Relaxed surfaces of Li5Mo8Be2Si14N32 (P-3m1)

Miller indices refer to the conventional cell with roughly a = 5.8 Å, c = 20.1 Å. A slab's termination, or an adsorbate's site, needn't be the most stable one. Unless it was free, the lattice is the bulk crystal's, which may come from another functional.

A (11-20) slab (8 Be, 20 Li, 32 Mo, 128 N and 56 Si atoms), relaxed in r2SCAN+rVV10 with the first 92 atoms held:
244
Lattice="10.006 0 0 0 20.4507 0 0 0 26.1555" pbc="T T F"
Li 0 0 11.633
Li 5.003 0 11.633
N 3.357 1.519 11.633
N 8.338 1.541 11.633
Si 6.632 2.149 11.633
Be 1.668 2.185 11.633
N 6.679 3.842 11.633
N 1.668 3.853 11.633
Mo 0.021 5.086 11.633
Mo 5.003 5.073 11.633
N 6.662 6.313 11.633
N 1.668 6.372 11.633
Si 6.683 8.008 11.633
Si 1.668 8.095 11.633
N 3.361 8.606 11.633
N 8.338 8.554 11.633
Li 5.003 10.225 11.633
N 6.645 11.845 11.633
N 1.668 11.897 11.633
Si 3.323 12.442 11.633
Si 8.338 12.355 11.633
N 3.344 14.137 11.633
N 8.338 14.079 11.633
Mo 5.003 15.378 11.633
Mo 9.985 15.365 11.633
N 3.327 16.608 11.633
N 8.338 16.598 11.633
Si 3.374 18.302 11.633
Be 8.338 18.266 11.633
N 1.668 18.91 11.633
N 6.649 18.931 11.633
Si 4.188 2.149 13.044
Si 5.818 18.302 13.044
Li 2.502 0 13.078
Li 7.505 0 13.078
N 0.823 1.519 13.096
N 5.826 1.519 13.059
Si 9.191 2.149 13.111
N 4.165 3.842 13.085
N 9.168 3.842 13.07
Mo 2.491 5.086 13.06
Mo 7.494 5.086 13.096
N 4.174 6.313 13.07
N 9.177 6.313 13.085
Si 4.163 8.008 13.088
Si 9.166 8.008 13.067
N 0.821 8.606 13.1
N 5.824 8.606 13.055
N 4.182 11.845 13.055
N 9.185 11.845 13.1
Si 0.84 12.442 13.067
Si 5.843 12.442 13.088
N 0.829 14.137 13.085
N 5.832 14.137 13.07
Mo 2.512 15.365 13.096
Mo 7.515 15.365 13.06
N 0.838 16.608 13.07
N 5.841 16.608 13.085
Si 0.815 18.302 13.111
N 4.18 18.931 13.059
N 9.183 18.931 13.096
Li 0 0 14.522
Li 5.003 0 14.522
N 3.335 1.541 14.522
N 8.36 1.519 14.522
Si 1.629 2.149 14.522
Be 6.671 2.185 14.522
N 1.676 3.842 14.522
N 6.671 3.853 14.522
Mo 0 5.073 14.522
Mo 5.024 5.086 14.522
N 1.659 6.313 14.522
N 6.671 6.372 14.522
Si 1.68 8.008 14.522
Si 6.671 8.095 14.522
N 3.335 8.554 14.522
N 8.364 8.606 14.522
Li 0 10.225 14.522
N 1.642 11.845 14.522
N 6.671 11.897 14.522
Si 3.335 12.355 14.522
Si 8.326 12.442 14.522
N 3.335 14.079 14.522
N 8.347 14.137 14.522
Mo 0 15.378 14.522
Mo 4.982 15.365 14.522
N 3.335 16.598 14.522
N 8.33 16.608 14.522
Be 3.335 18.266 14.522
Si 8.377 18.302 14.522
N 1.646 18.931 14.522
N 6.671 18.91 14.522
N 8.957 3.855 7.157
N 8.981 6.384 7.171
N 1.015 14.088 7.177
N 1.031 16.638 7.159
N 0.764 1.516 7.43
Mo 7.524 5.138 7.376
N 0.762 8.724 7.443
N 9.247 11.734 7.439
Mo 2.47 15.343 7.378
N 9.218 18.976 7.486
Li 7.691 20.192 7.466
Si 9.361 2.313 7.596
Si 9.356 7.95 7.554
Si 0.65 12.516 7.555
Si 0.659 18.192 7.596
Li 0.151 0.011 8.612
Si 1.765 8.081 8.648
Li 0.009 10.229 8.611
Si 8.243 12.368 8.647
Si 1.746 2.11 8.696
N 1.644 3.844 8.742
N 6.578 3.876 8.665
Mo 0.1 5.098 8.66
N 1.606 6.32 8.73
N 6.593 6.411 8.716
Si 6.621 8.217 8.712
Si 3.39 12.241 8.7
N 3.406 14.054 8.713
N 8.403 14.13 8.731
Mo 9.914 15.345 8.667
N 3.419 16.59 8.669
N 8.364 16.591 8.743
Li 4.808 0.035 8.82
N 8.296 1.592 8.781
Mo 5.03 5.139 8.767
N 3.341 8.584 8.764
N 8.346 8.595 8.808
N 1.661 11.864 8.803
N 6.667 11.867 8.765
Mo 4.969 15.321 8.766
Si 8.311 18.295 8.801
N 1.667 18.845 8.836
N 3.318 1.455 8.864
N 6.738 19.027 8.851
Be 6.821 2.333 9.068
Be 3.155 18.135 9.061
Li 2.442 0.096 10.138
Si 4.127 8.079 10.104
Si 5.877 12.374 10.103
Si 5.868 18.339 10.148
N 0.832 1.515 10.221
N 5.834 1.575 10.197
Si 4.135 2.137 10.165
Si 9.247 2.133 10.206
N 4.164 3.866 10.165
N 9.182 3.857 10.158
Mo 2.492 5.092 10.152
Mo 7.496 5.089 10.158
N 4.175 6.323 10.201
N 9.18 6.301 10.16
Si 9.205 8.047 10.229
N 0.831 8.581 10.213
N 5.817 8.593 10.249
N 4.188 11.865 10.245
N 9.177 11.871 10.212
Si 0.803 12.402 10.228
N 0.828 14.146 10.163
N 5.829 14.132 10.198
Mo 2.51 15.363 10.16
Mo 7.511 15.356 10.155
N 0.819 16.576 10.173
N 5.846 16.604 10.154
Si 0.765 18.292 10.234
N 4.169 18.885 10.184
Li 7.537 20.369 10.214
N 9.178 18.905 10.265
N 5.835 1.515 15.935
Si 4.244 2.133 15.95
Si 4.202 8.047 15.927
N 0.814 8.593 15.907
N 5.834 8.581 15.943
N 4.174 11.871 15.943
N 9.191 11.865 15.91
Si 5.806 12.402 15.928
Si 5.768 18.292 15.921
N 4.175 18.905 15.891
Li 2.534 20.369 15.941
Li 7.445 0.096 16.018
N 0.831 1.575 15.959
Si 9.138 2.137 15.99
N 4.179 3.857 15.997
N 9.167 3.866 15.99
Mo 2.493 5.089 15.998
Mo 7.495 5.092 16.003
N 4.177 6.301 15.995
N 9.178 6.323 15.954
N 0.826 14.132 15.957
N 5.831 14.146 15.992
Mo 2.508 15.356 16
Mo 7.513 15.363 15.996
N 0.843 16.604 16.001
N 5.822 16.576 15.983
Si 0.865 18.339 16.007
N 9.172 18.885 15.972
Si 9.13 8.079 16.051
Si 0.874 12.374 16.052
Be 1.818 2.333 17.087
Be 8.158 18.135 17.095
Li 9.811 0.035 17.336
N 8.321 1.455 17.292
N 3.343 8.595 17.348
N 6.67 18.845 17.32
N 1.735 19.027 17.304
N 3.293 1.592 17.374
N 6.647 3.844 17.414
Mo 0.027 5.139 17.388
N 6.609 6.32 17.426
N 1.59 6.411 17.44
Si 1.618 8.217 17.443
N 8.344 8.584 17.391
N 1.664 11.867 17.39
N 6.664 11.864 17.352
N 3.4 14.13 17.425
N 8.409 14.054 17.443
Mo 9.972 15.321 17.39
N 3.361 16.591 17.413
Si 3.308 18.295 17.355
Li 5.154 0.011 17.544
Si 6.749 2.11 17.46
N 1.575 3.876 17.491
Mo 5.103 5.098 17.495
Si 6.768 8.081 17.508
Li 5.012 10.229 17.545
Si 8.393 12.241 17.456
Si 3.24 12.368 17.508
Mo 4.911 15.345 17.488
N 8.422 16.59 17.487
Si 4.358 2.313 18.559
Si 4.353 7.95 18.601
Si 5.653 12.516 18.601
Si 5.662 18.192 18.559
N 5.767 1.516 18.726
N 5.765 8.724 18.713
N 4.244 11.734 18.716
N 4.215 18.976 18.669
Li 2.688 20.192 18.689
Mo 2.521 5.138 18.78
Mo 7.473 15.343 18.777
N 3.954 3.855 18.998
N 3.978 6.384 18.985
N 6.018 14.088 18.979
N 6.034 16.638 18.996

A (11-21) slab (8 Be, 20 Li, 32 Mo, 128 N and 56 Si atoms), relaxed in r2SCAN+rVV10 with the first 117 atoms held:
244
Lattice="10.006 0 0 5.003 20.6537 0 0 0 28.3829" pbc="T T F"
N 5.826 0.492 11.562
Si 9.191 1.122 11.599
N 11.648 10.921 11.558
N 6.671 10.972 11.565
Si 3.335 11.426 11.629
Si 8.326 11.512 11.641
Si 4.188 1.113 11.665
N 4.165 2.796 11.861
N 9.168 2.794 11.876
N 3.335 13.133 11.87
N 8.347 13.19 11.878
Mo 7.494 4.028 12.025
Mo 2.491 4.023 12.061
Mo 4.982 14.406 12.05
Mo 10.006 14.419 12.052
N 4.174 5.24 12.222
N 9.177 5.243 12.207
N 8.33 15.637 12.224
N 13.341 15.627 12.223
Si 4.163 6.921 12.441
Si 9.166 6.918 12.462
N 10.827 7.514 12.513
Si 8.377 17.314 12.461
Be 13.341 17.278 12.456
N 6.671 17.916 12.546
N 11.652 17.937 12.549
N 5.824 7.508 12.557
Li 5.003 19.442 12.761
Li 10.006 19.442 12.761
N 3.357 0.293 12.974
N 8.338 0.314 12.977
N 4.182 10.716 13.01
N 9.185 10.722 12.966
Si 6.632 0.916 13.062
Be 1.668 0.952 13.067
Si 5.843 11.312 13.061
Si 10.846 11.309 13.082
N 1.668 2.603 13.3
N 6.679 2.593 13.299
N 5.832 12.987 13.316
N 10.835 12.99 13.301
Mo 5.003 3.811 13.471
Mo 10.027 3.824 13.473
Mo 7.515 14.201 13.498
Mo 12.518 14.207 13.462
N 6.662 5.039 13.644
N 5.841 15.436 13.647
N 1.668 5.097 13.653
N 10.844 15.434 13.661
Si 6.683 6.718 13.881
Si 1.668 6.804 13.894
Si 5.818 17.108 13.924
Si 10.821 17.117 13.858
N 3.361 7.309 13.965
N 8.338 7.258 13.958
N 9.183 17.738 13.961
N 14.186 17.733 13.997
Li 5.003 8.913 14.191
Li 7.505 19.24 14.191
Li 12.508 19.24 14.191
N 0.823 0.088 14.422
N 5.826 0.093 14.386
N 6.645 10.517 14.418
N 11.674 10.568 14.425
Si 4.188 0.718 14.459
Si 9.191 0.709 14.525
Si 8.338 11.022 14.489
Si 3.323 11.108 14.502
N 4.165 2.39 14.736
N 9.168 2.392 14.722
N 8.338 12.729 14.73
N 3.344 12.786 14.739
Mo 2.491 3.624 14.885
Mo 7.494 3.619 14.921
Mo 5.003 14.015 14.912
Mo 9.985 14.002 14.91
N 4.174 4.839 15.067
N 9.177 4.836 15.082
N 8.338 15.223 15.083
N 13.333 15.233 15.084
Si 4.163 6.514 15.322
Si 9.166 6.517 15.301
Be 8.338 16.874 15.316
Si 13.38 16.91 15.321
N 5.824 7.11 15.373
N 10.827 7.104 15.417
N 6.649 17.533 15.409
N 11.674 17.512 15.406
Li 5.003 19.038 15.622
Li 10.006 19.038 15.622
N 4.182 10.318 15.826
N 13.363 20.542 15.834
N 8.338 20.563 15.837
Si 1.629 0.512 15.922
Be 6.671 0.548 15.927
N 9.185 10.312 15.87
Si 5.843 10.905 15.942
Si 10.846 10.908 15.921
N 1.676 2.189 16.159
N 6.671 2.199 16.16
N 5.832 12.586 16.161
N 10.835 12.583 16.176
Mo 5.024 3.42 16.333
Mo 10.006 3.407 16.331
Mo 7.515 13.803 16.322
Mo 12.518 13.797 16.358
N 1.659 4.635 16.504
N 6.671 4.693 16.513
N 5.841 15.03 16.521
N 10.844 15.032 16.507
Si 1.68 6.314 16.742
Si 5.818 16.713 16.718
Si 6.671 6.4 16.754
N 3.335 6.854 16.818
N 8.364 6.905 16.825
Si 10.821 16.704 16.784
N 14.186 17.334 16.821
N 4.219 11.41 7.334
N 6.044 13.699 7.47
Si 5.651 12.081 7.612
Mo 7.464 14.936 7.821
N 6.042 16.239 7.79
Si 5.65 17.709 8.437
N 14.246 18.52 8.385
Si 3.247 11.828 8.636
N 11.668 11.358 8.716
Si 8.39 11.759 8.74
Li 7.37 20.329 8.669
N 6.695 11.323 8.764
N 0.811 0.838 8.865
N 8.99 3.193 8.877
Si 9.359 1.589 9.049
N 8.423 13.524 8.982
N 3.412 13.562 9.019
Mo 4.9 14.789 9.107
Mo 9.981 14.766 9.203
Mo 7.544 4.45 9.282
N 9.003 5.707 9.254
N 8.425 16.016 9.28
N 13.365 16.03 9.362
Si 13.262 17.758 9.555
N 6.711 18.259 9.711
Si 9.362 7.224 9.834
N 10.792 7.985 9.823
N 11.69 18.384 9.814
Li 4.882 19.846 9.759
Be 8.186 17.487 9.893
Li 4.205 8.902 9.967
Li 10.157 19.805 10.002
Si 10.887 11.66 10.114
N 8.311 0.758 10.155
N 4.175 11.084 10.164
N 9.194 11.144 10.184
Si 5.808 11.643 10.228
N 3.297 0.613 10.256
Si 1.71 1.316 10.283
N 6.583 3.011 10.375
N 5.824 13.391 10.423
Be 6.822 1.419 10.519
N 1.643 3.009 10.475
N 10.834 13.387 10.458
Mo 10.097 4.241 10.56
Mo 5.043 4.259 10.646
Mo 7.513 14.606 10.59
Mo 12.521 14.604 10.585
N 1.604 5.429 10.799
N 6.63 5.499 10.804
N 5.827 15.824 10.76
N 10.845 15.819 10.769
Si 6.559 7.379 10.884
Si 1.756 7.171 10.953
Si 5.763 17.526 11.048
Si 10.873 17.531 11.008
N 8.332 7.68 11.138
N 9.174 18.082 11.118
N 14.176 18.131 11.148
N 3.349 7.632 11.162
Li 10.189 9.285 11.303
Li 12.561 19.53 11.282
Li 7.489 19.734 11.369
N 0.8 0.511 11.61
N 9.208 17.33 16.813
Li 9.707 8.56 17.038
Li 12.475 18.941 17.019
Li 7.555 18.72 17.069
N 11.691 10.141 17.243
N 6.634 10.22 17.218
N 10.832 20.378 17.192
Si 4.236 0.327 17.31
N 5.837 20.384 17.274
Si 9.142 0.262 17.386
Si 3.413 10.518 17.414
Si 8.214 10.653 17.448
N 4.177 2.019 17.609
N 9.158 1.983 17.614
N 3.413 12.312 17.604
N 8.403 12.401 17.583
Mo 4.982 13.569 17.738
Mo 2.488 3.22 17.798
Mo 7.494 3.219 17.792
Mo 9.903 13.589 17.831
N 9.179 4.428 17.925
N 8.366 14.835 17.908
Be 13.219 16.391 17.853
N 4.167 4.432 17.969
N 13.436 14.801 18.009
N 6.671 17.193 18.111
Si 4.221 6.195 18.157
N 5.853 6.658 18.233
N 10.817 6.672 18.204
Si 8.251 16.543 18.204
Si 9.113 6.154 18.271
N 11.739 17.063 18.26
Li 5.233 18.597 18.392
Be 1.847 0.312 18.493
N 9.222 9.835 18.547
Si 10.646 10.595 18.551
Li 9.849 18.601 18.59
N 13.272 20.062 18.575
N 8.339 20.234 18.616
Si 6.696 0.122 18.726
N 6.641 1.8 19.019
N 1.584 1.787 19.093
N 11.025 12.102 19.132
Mo 12.477 13.363 19.111
Mo 10.017 3.033 19.182
Mo 5.104 3.041 19.27
Si 10.639 16.19 19.319
N 6.588 4.245 19.37
N 1.554 4.277 19.458
N 11.041 14.599 19.504
Si 1.66 6.006 19.552
N 3.311 6.479 19.637
N 9.222 16.95 19.56
Si 6.751 6.011 19.736
N 8.36 6.425 19.688
Li 12.331 18.709 19.775
Si 4.344 0.036 19.938
N 10.797 19.908 19.931
N 3.973 1.512 20.595
Mo 2.558 2.817 20.564
Si 4.368 5.697 20.781
N 3.96 4.08 20.912
N 5.795 6.357 21.074

A (11-22) slab (8 Be, 20 Li, 32 Mo, 128 N and 56 Si atoms), relaxed in r2SCAN+rVV10 with the first 130 atoms held:
244
Lattice="10.006 0 0 0 21.251 0 0 0 28.9662" pbc="T T F"
Si 4.188 0.096 11.635
Si 9.191 0.114 11.571
Si 0.84 10.799 11.612
Si 5.843 10.793 11.632
Si 1.68 6.136 11.806
Si 6.671 6.22 11.83
Si 3.374 16.828 11.825
Be 8.338 16.793 11.815
N 3.335 6.661 11.955
N 8.364 6.711 11.969
N 1.668 17.413 11.99
N 6.649 17.433 11.996
N 4.165 1.737 12.057
N 9.168 1.733 12.071
N 0.829 12.425 12.09
N 5.832 12.429 12.075
Mo 2.491 2.926 12.419
Mo 7.494 2.936 12.384
Li 0 8.27 12.409
Mo 2.512 13.603 12.434
Mo 7.515 13.613 12.399
Li 0 18.895 12.409
Li 5.003 18.895 12.409
N 4.174 4.11 12.743
N 9.177 4.115 12.728
N 0.838 14.807 12.747
N 1.642 9.828 12.849
N 5.841 14.803 12.761
N 3.357 20.357 12.822
N 8.338 20.378 12.828
N 6.671 9.878 12.864
Si 3.335 10.32 12.988
Si 8.326 10.403 13.012
Be 1.668 20.998 13.003
Si 6.632 20.963 12.993
Si 4.163 5.747 13.186
Si 9.166 5.741 13.207
Si 0.815 16.426 13.247
Si 5.818 16.444 13.183
N 0.821 6.325 13.337
N 5.824 6.312 13.38
N 4.18 17.046 13.368
N 9.183 17.036 13.404
N 6.679 1.342 13.454
N 1.668 1.352 13.456
N 3.335 11.978 13.457
N 8.347 12.034 13.473
Mo 0.021 2.539 13.792
Mo 5.003 2.526 13.788
Mo 0 13.229 13.81
Mo 4.982 13.216 13.806
Li 2.502 18.503 13.799
Li 7.505 18.503 13.799
N 6.662 3.72 14.125
N 1.668 3.776 14.141
N 3.335 14.402 14.141
N 8.33 14.412 14.144
N 9.185 9.442 14.218
N 0.823 19.96 14.23
N 5.826 19.97 14.194
N 4.182 9.43 14.261
Si 0.84 10.008 14.412
Si 5.843 10.014 14.391
Si 4.188 20.58 14.351
Si 9.191 20.561 14.415
Si 1.668 5.435 14.61
Si 6.683 5.351 14.586
Be 3.335 16.007 14.595
Si 8.377 16.042 14.605
N 3.361 5.926 14.749
N 8.338 5.876 14.734
N 9.168 0.951 14.836
N 1.646 16.648 14.776
N 6.671 16.627 14.77
N 4.165 0.947 14.851
N 0.829 11.644 14.855
N 5.832 11.64 14.87
Mo 7.494 2.141 15.199
Mo 2.491 2.151 15.164
Li 5.003 7.485 15.189
Mo 2.512 12.828 15.179
Mo 7.515 12.818 15.214
Li 0 18.11 15.189
Li 5.003 18.11 15.189
N 4.174 3.329 15.508
N 9.177 3.325 15.523
N 0.838 14.018 15.541
N 5.841 14.022 15.527
N 6.645 9.043 15.629
N 1.668 9.093 15.643
N 3.335 19.593 15.608
N 8.36 19.572 15.602
Si 8.338 9.534 15.768
Si 3.323 9.618 15.791
Si 1.629 20.178 15.773
Be 6.671 20.213 15.783
Si 4.163 4.956 15.986
Si 9.166 4.962 15.966
Si 5.818 15.641 16.027
Si 0.815 15.659 15.963
N 5.824 5.539 16.117
N 9.183 16.26 16.148
N 1.676 0.557 16.233
N 6.671 0.567 16.236
N 0.821 5.527 16.16
N 8.338 11.193 16.236
N 4.18 16.25 16.184
N 3.344 11.249 16.252
Mo 0 1.741 16.568
Mo 5.024 1.753 16.571
Mo 5.003 12.443 16.59
Mo 9.985 12.431 16.586
Li 2.502 17.717 16.579
Li 7.505 17.717 16.579
N 1.659 2.935 16.905
N 6.671 2.991 16.921
N 3.327 13.627 16.924
N 8.338 13.617 16.921
N 9.185 8.645 17.041
N 4.182 8.657 16.997
N 0.823 19.185 16.974
N 5.826 19.175 17.01
Si 9.191 19.794 17.131
Si 0.84 9.228 17.171
Si 5.843 9.222 17.192
Si 4.188 19.776 17.195
Si 1.68 4.566 17.366
Si 6.671 4.65 17.389
Be 8.338 15.222 17.375
Si 3.374 15.257 17.384
N 1.686 11.369 7.338
N 6.696 11.376 7.343
Si 3.16 11.956 7.683
Si 8.165 11.97 7.691
N 3.51 13.579 7.725
N 8.55 13.595 7.728
Mo 4.889 14.812 8.315
Mo 9.982 14.768 8.295
Li 1.317 19.71 8.305
N 8.512 16.041 8.448
N 3.519 16.015 8.552
N 4.181 11.02 8.727
N 9.181 11.025 8.729
N 0.796 0.241 8.759
Si 0.85 11.494 8.763
Si 5.855 11.51 8.769
Si 9.335 0.864 9.116
N 8.957 2.491 9.158
N 0.852 13.2 9.291
N 5.86 13.205 9.283
Be 3.158 17.417 9.277
Si 8.181 17.416 9.326
N 1.773 18.177 9.286
N 6.716 18.196 9.338
Mo 2.489 14.412 9.548
Mo 7.512 14.403 9.544
Mo 7.554 3.697 9.701
Li 4.775 19.727 9.674
N 9.002 4.96 9.836
N 0.858 15.585 9.97
N 5.871 15.572 9.971
N 1.663 10.681 10.117
N 6.657 10.661 10.123
N 8.263 21.216 10.114
Si 1.722 0.435 10.217
Si 3.329 11.133 10.233
Si 8.327 11.107 10.235
N 3.325 21.062 10.189
Si 0.846 17.312 10.333
Si 5.835 17.257 10.444
Be 6.805 0.584 10.549
N 6.576 2.17 10.624
Si 9.374 6.378 10.599
N 4.193 17.782 10.627
N 9.203 17.786 10.622
N 1.624 2.111 10.7
N 3.351 12.814 10.677
N 8.343 12.804 10.664
N 0.775 7.156 10.762
Li 7.55 19.395 10.783
Li 2.395 19.369 10.929
Mo 0.094 3.302 10.952
Mo 5.026 3.348 11.05
Li 4.379 7.876 10.984
Mo 0.003 14.005 11.012
Mo 5.026 14.004 11.011
N 3.335 15.181 11.34
N 8.338 15.177 11.319
N 1.599 4.469 11.362
N 6.647 4.526 11.382
N 4.183 10.217 11.469
N 9.182 10.257 11.505
N 0.807 20.787 11.504
N 5.85 20.788 11.458
N 3.331 5.06 17.483
N 8.348 5.141 17.486
N 1.694 15.846 17.525
N 6.666 15.846 17.526
N 9.179 0.179 17.648
N 5.968 10.871 17.643
N 4.174 0.166 17.673
N 1.033 10.788 17.779
Mo 7.475 12.043 17.889
Mo 2.431 12.058 17.913
Li 9.726 17.376 17.927
Mo 2.495 1.347 17.992
Mo 7.501 1.368 17.996
Li 8.515 7.135 17.992
Li 5.181 17.351 18.022
N 8.326 18.779 18.229
N 4.177 2.535 18.319
N 9.176 2.56 18.285
Be 1.801 19.643 18.32
N 0.974 13.258 18.424
N 3.303 18.83 18.423
N 6.001 13.219 18.469
Si 5.693 14.839 18.523
Si 0.553 14.862 18.531
Si 6.756 19.41 18.54
Si 4.202 4.255 18.741
Si 9.148 4.234 18.847
N 0.831 4.707 18.87
N 5.836 4.742 18.872
N 4.199 15.511 18.859
N 9.189 15.654 18.868
N 6.665 21.044 19.038
N 1.574 21.01 19.113
Mo 0.025 1.017 19.344
Li 2.916 16.919 19.262
Mo 5.114 0.998 19.442
Li 7.818 17.121 19.397
N 5.847 18.399 19.642
N 1.606 2.196 19.714
N 6.598 2.19 19.695
Si 4.432 19.244 19.751
Si 1.625 3.907 20.213
N 3.317 4.353 20.239
N 8.327 4.411 20.242
Si 6.746 3.901 20.274
N 3.995 20.597 20.577
Mo 2.55 0.657 20.695
N 3.97 1.834 21.196
Si 4.37 3.463 21.276
N 5.805 4.066 21.656

A (01-11) slab (6 Be, 15 Li, 24 Mo, 96 N and 42 Si atoms), relaxed in r2SCAN+rVV10 with the first 108 atoms held:
183
Lattice="5.777 0 0 -2.8885 21.0538 0 0 0 31.5558" pbc="T T F"
N -1.437 15.913 11.613
N 1.437 15.913 11.613
Si -1.455 14.264 12.005
Si 1.455 14.264 12.005
Mo 1.462 6.726 12.15
Mo 4.315 6.726 12.15
Mo 0 17.315 12.124
Mo 2.888 17.307 12.147
N -1.426 20.962 12.079
N 1.426 20.962 12.079
N 0 3.082 12.172
N 2.888 3.056 12.156
Si 0 9.758 12.243
Si 2.888 9.845 12.234
N 2.888 8.171 12.644
N 0 8.116 12.666
N -1.422 10.542 12.936
N 1.422 10.542 12.936
Si 0 20.543 13.011
Be 2.888 20.516 13.057
N 0 5.712 13.237
N 2.888 5.724 13.242
Li 1.444 1.783 13.348
Li 4.333 1.783 13.348
Li 0 12.31 13.348
N 0 18.909 13.459
N 2.888 18.897 13.454
Be 2.888 4.104 13.639
Si 0 4.078 13.685
N -1.422 14.078 13.761
N 1.422 14.078 13.761
N 0 16.504 14.03
N 2.888 16.45 14.052
N 0 0.511 14.54
N 2.888 0.485 14.524
Mo 2.888 7.313 14.549
Si 2.888 14.775 14.462
Si 0 14.863 14.453
Mo -1.462 17.894 14.546
Mo 1.462 17.894 14.546
N 1.426 3.658 14.617
N 4.351 3.658 14.617
Mo 0 7.305 14.573
Si 1.455 10.356 14.691
Si 4.322 10.356 14.691
N 1.437 8.707 15.083
N 4.34 8.707 15.083
N 0 11.127 15.328
N 2.888 11.083 15.365
Si 1.411 0.097 15.497
Si 4.366 0.097 15.497
N 1.452 6.309 15.679
N 4.325 6.309 15.679
Li 0 2.378 15.778
Li 2.888 2.378 15.778
N -1.437 19.5 15.877
N 1.437 19.5 15.877
Si 1.411 4.658 16.059
Si 4.366 4.658 16.059
N 0 14.726 16.191
N 2.888 14.682 16.228
N -1.452 17.102 16.473
N 1.452 17.102 16.473
N 1.426 1.097 16.938
N 4.351 1.097 16.938
Si -1.433 15.453 16.865
Si 1.433 15.453 16.865
N 0 4.245 17.016
N 2.888 4.271 17.032
Mo 1.426 7.915 17.009
Mo 4.351 7.915 17.009
Mo 0 18.496 17.007
Mo 2.888 18.504 16.983
Si 2.888 10.946 17.103
Si 0 11.034 17.094
N 2.888 9.305 17.526
N 0 9.359 17.504
N -1.467 11.731 17.795
N 1.467 11.731 17.795
Si 0 0.678 17.871
Be 2.888 0.652 17.917
N 0 6.913 18.102
N 2.888 6.901 18.096
Li 1.444 2.972 18.208
Li 4.333 2.972 18.208
Li 2.888 13.499 18.208
N 0 20.085 18.313
N 2.888 20.097 18.319
Be 0 5.293 18.498
Si 2.888 5.267 18.544
N -1.467 15.267 18.62
N 1.467 15.267 18.62
N 0 17.639 18.912
N 2.888 17.693 18.889
Si 0 15.964 19.321
Si 2.888 16.052 19.313
N 0 1.674 19.384
N 2.888 1.7 19.4
Mo 0 8.502 19.409
Mo 2.888 8.494 19.432
Mo -1.426 19.083 19.406
Mo 1.426 19.083 19.406
N 1.463 4.847 19.477
N 4.314 4.847 19.477
Si -1.433 11.545 19.551
Si 1.433 11.545 19.551
N 1.452 9.896 19.943
N 4.325 9.896 19.943
Si 0 8.645 7.243
Si 2.888 8.633 7.248
Mo 1.438 5.515 7.331
Mo 4.339 5.515 7.331
N 0 6.926 7.72
N 2.888 6.918 7.722
N 1.446 9.291 8.075
N 4.331 9.291 8.075
N 0 4.462 8.295
N 2.888 4.493 8.395
Li 1.506 0.305 8.632
Li 4.271 0.305 8.632
Si 2.888 2.716 8.678
Be 0 3.05 9.112
Mo 0 6.102 9.697
Mo 2.888 6.111 9.697
N 0 20.434 9.737
N 2.888 20.467 9.745
N 1.436 2.509 9.763
N 4.341 2.509 9.763
Si 1.436 9.189 9.787
Si 4.341 9.189 9.787
N 1.451 7.513 10.221
N 4.326 7.513 10.221
Li 2.888 12.18 10.23
N 0 9.86 10.507
N 2.888 9.945 10.481
Si -1.449 19.948 10.583
Si 1.449 19.948 10.583
N 1.446 5.121 10.824
N 4.331 5.121 10.824
Li 2.888 1.069 10.936
Li 0 1.029 10.971
N -1.447 18.336 11.133
N 1.447 18.336 11.133
Si 1.487 3.44 11.209
Si 4.29 3.44 11.209
N 2.888 13.554 11.459
N 0 13.484 11.583
N 2.888 12.327 19.912
N 0 12.21 20.121
Si 1.474 1.29 20.303
Si 4.303 1.29 20.303
N 1.448 7.482 20.376
N 4.329 7.482 20.376
Li 0 3.837 20.655
Li 2.888 3.803 20.714
N -1.446 20.684 20.743
N 1.446 20.684 20.743
Si 1.439 5.86 21.043
Si 4.338 5.86 21.043
N 2.888 15.965 21.04
N 0 15.933 21.051
N -1.433 18.297 21.346
N 1.433 18.297 21.346
N 1.435 2.168 21.808
N 4.342 2.168 21.808
N 0 5.437 21.767
N 2.888 5.453 21.782
Si -1.442 16.588 21.758
Si 1.442 16.588 21.758
Mo 0 19.7 21.876
Mo 2.888 19.696 21.874
Be 0 1.658 22.527
Si 2.888 1.711 22.531
N 0 0.257 23.354
N 2.888 0.298 23.427
N -1.443 16.491 23.477
N 1.443 16.491 23.477
N 0 18.845 23.82
N 2.888 18.821 23.798
Si 0 17.138 24.267
Si 2.888 17.117 24.299
Mo -1.477 20.197 24.302
Mo 1.477 20.197 24.302
